Relaxed surfaces of TiNb2Mo (Immm)

Miller indices refer to the conventional cell with roughly a = 3.3 Å, b = 4.6 Å, c = 9.3 Å. A slab's termination, or an adsorbate's site, needn't be the most stable one. Unless it was free, the lattice is the bulk crystal's, which may come from another functional.

A (010) slab (4 Mo, 8 Nb and 4 Ti atoms), relaxed in RPBE:
16
Lattice="3.2689 0 0 0 9.2359 0 0 0 21.7354" pbc="T T F"
Nb 1.634 2.54 7.47
Mo 0 4.618 7.538
Nb 1.634 6.695 7.47
Ti 0 0 7.582
Mo 1.634 0 9.639
Nb 0 2.26 9.693
Nb 0 6.976 9.693
Ti 1.634 4.618 9.806
Ti 0 0 11.929
Nb 1.634 2.358 12.042
Nb 1.634 6.878 12.042
Mo 0 4.618 12.096
Mo 1.634 0 14.198
Ti 1.634 4.618 14.154
Nb 0 2.077 14.265
Nb 0 7.158 14.265

A (010) slab with O added as an adsorbate (8 Mo, 16 Nb, 1 O and 8 Ti atoms), relaxed in RPBE with the first 16 atoms held:
33
Lattice="6.5378 0 0 0 9.2359 0 0 0 21.7354" pbc="T T F"
Nb 1.634 2.54 6.22
Nb 4.903 2.54 6.22
Nb 1.634 6.695 6.22
Nb 4.903 6.695 6.22
Ti 0 0 6.332
Ti 3.269 0 6.332
Mo 0 4.618 6.288
Mo 3.269 4.618 6.288
Mo 1.634 0 8.389
Mo 4.903 0 8.389
Nb 0 2.26 8.443
Nb 3.269 2.26 8.443
Nb 0 6.976 8.443
Nb 3.269 6.976 8.443
Ti 1.634 4.618 8.556
Ti 4.903 4.618 8.556
Ti 0 0 10.679
Ti 3.269 0.015 10.667
Nb 1.644 2.374 10.791
Nb 4.893 2.374 10.791
Mo 0 4.61 10.813
Mo 3.269 4.629 10.837
Nb 1.64 6.868 10.809
Nb 4.898 6.868 10.809
Mo 1.657 0.046 12.943
Mo 4.881 0.046 12.943
Nb 0 2.036 12.999
Nb 3.269 2.092 13.024
Ti 1.501 4.664 12.993
Ti 5.036 4.664 12.993
Nb 3.269 7.184 12.972
Nb 0 7.214 13.081
O 0 5.292 14.049

A (010) slab with O added as an adsorbate (8 Mo, 16 Nb, 1 O and 8 Ti atoms), relaxed in RPBE with the first 16 atoms held:
33
Lattice="6.5378 0 0 0 9.2359 0 0 0 21.7354" pbc="T T F"
Nb 1.634 2.54 6.22
Nb 4.903 2.54 6.22
Nb 1.634 6.695 6.22
Nb 4.903 6.695 6.22
Ti 0 0 6.332
Ti 3.269 0 6.332
Mo 0 4.618 6.288
Mo 3.269 4.618 6.288
Mo 1.634 0 8.389
Mo 4.903 0 8.389
Nb 0 2.26 8.443
Nb 3.269 2.26 8.443
Nb 0 6.976 8.443
Nb 3.269 6.976 8.443
Ti 1.634 4.618 8.556
Ti 4.903 4.618 8.556
Ti 0 0 10.684
Ti 3.269 0 10.682
Nb 1.641 2.366 10.801
Nb 4.896 2.366 10.801
Mo 0 4.618 10.797
Mo 3.269 4.618 10.817
Nb 1.641 6.869 10.801
Nb 4.896 6.869 10.801
Mo 1.634 0 12.96
Mo 4.904 0 12.96
Nb 0 2.046 13.037
Nb 3.269 2.075 12.994
Ti 1.513 4.618 12.962
Ti 5.025 4.618 12.962
Nb 0 7.189 13.037
Nb 3.269 7.161 12.994
O 0 4.618 14.106
